Trigonal CdTl4Sb4Se from first principles

CdTl4Sb4Se was modelled from CdIn4Sb4Se (R3m; itself a constructed crystal) by replacing In by Tl.

We optimised the atoms and lattice with plane-wave r2SCAN in our DFT code, keeping the symmetry. We then ran the hybrid HSE12+SOC (our DFT code) on the result. For comparison we relaxed it with PBEsol (our DFT code) and the machine-learned potential SevenNet-l3i5.

Computing times, on virtual CPUs of a shared AMD EPYC server
Method | k-points | One run
r2SCAN (our DFT code) | 8×8×8 | 3.2 min on 4 CPUs
PBEsol (our DFT code) | 8×8×8 | 3.7 min on 1 CPU
rSCAN (VASP) | 8×8×8 | not given
HSE12+SOC (our DFT code) | 4×4×4 | 6.6 min on 16 CPUs
HSE06 (our DFT code) | 8×8×8 | 3.5 min on 16 CPUs
SevenNet-l3i5 | n/a | under 1 s on 1 CPU
One run is the wall time to compute the 10-atom cell from scratch, at fixed geometry with those k-points, plus any analysis of its bands, orbitals and charges, which differs between methods.

HSE12 is a refit of the screened hybrid HSE06, with more exact exchange. A review of the runs doubts the band gap from HSE12+SOC (our DFT code), as the k-points may have missed a band edge, or a crossing of bands.

The crystal is trigonal (R3m). Its primitive cell in fractional coordinates:
a, b, c = 4.678, 4.678, 19.121 Å; α, β, γ = 97.03°, 90°, 120°
Se 0.3472 0.6944 0.0416
Cd 0.0005 0.0009 0.0014
Tl 0.1986 0.3972 0.5958
Tl 0.3956 0.7912 0.1868
Tl 0.6004 0.2009 0.8013
Tl 0.7967 0.5935 0.3902
Sb 0.1474 0.2947 0.4421
Sb 0.5493 0.0986 0.6478
Sb 0.7454 0.4909 0.2363
Sb 0.951 0.9019 0.8529

Cd has 1 Sb at 2.81 and 3 Se at 2.81 Å.

Band gap (eV): r2SCAN gives 0.00, PBEsol gives 0.00, HSE12+SOC gives 0.31
Formation energy (eV/atom): r2SCAN gives −0.045, PBEsol gives 0.060, SevenNet-l3i5 gives 0.010
Volume per atom (Å³): r2SCAN gives 35.87, PBEsol gives 35.10, SevenNet-l3i5 gives 37.32
Bulk modulus (GPa): SevenNet-l3i5 gives 34
Highest TO phonon at Γ (cm⁻¹): r2SCAN gives 160, PBEsol gives 157, SevenNet-l3i5 gives 150

It has no band gap in r2SCAN. It has none in HSE06 either.

At 0 K, r2SCAN finds no imaginary vibration at the zone centre.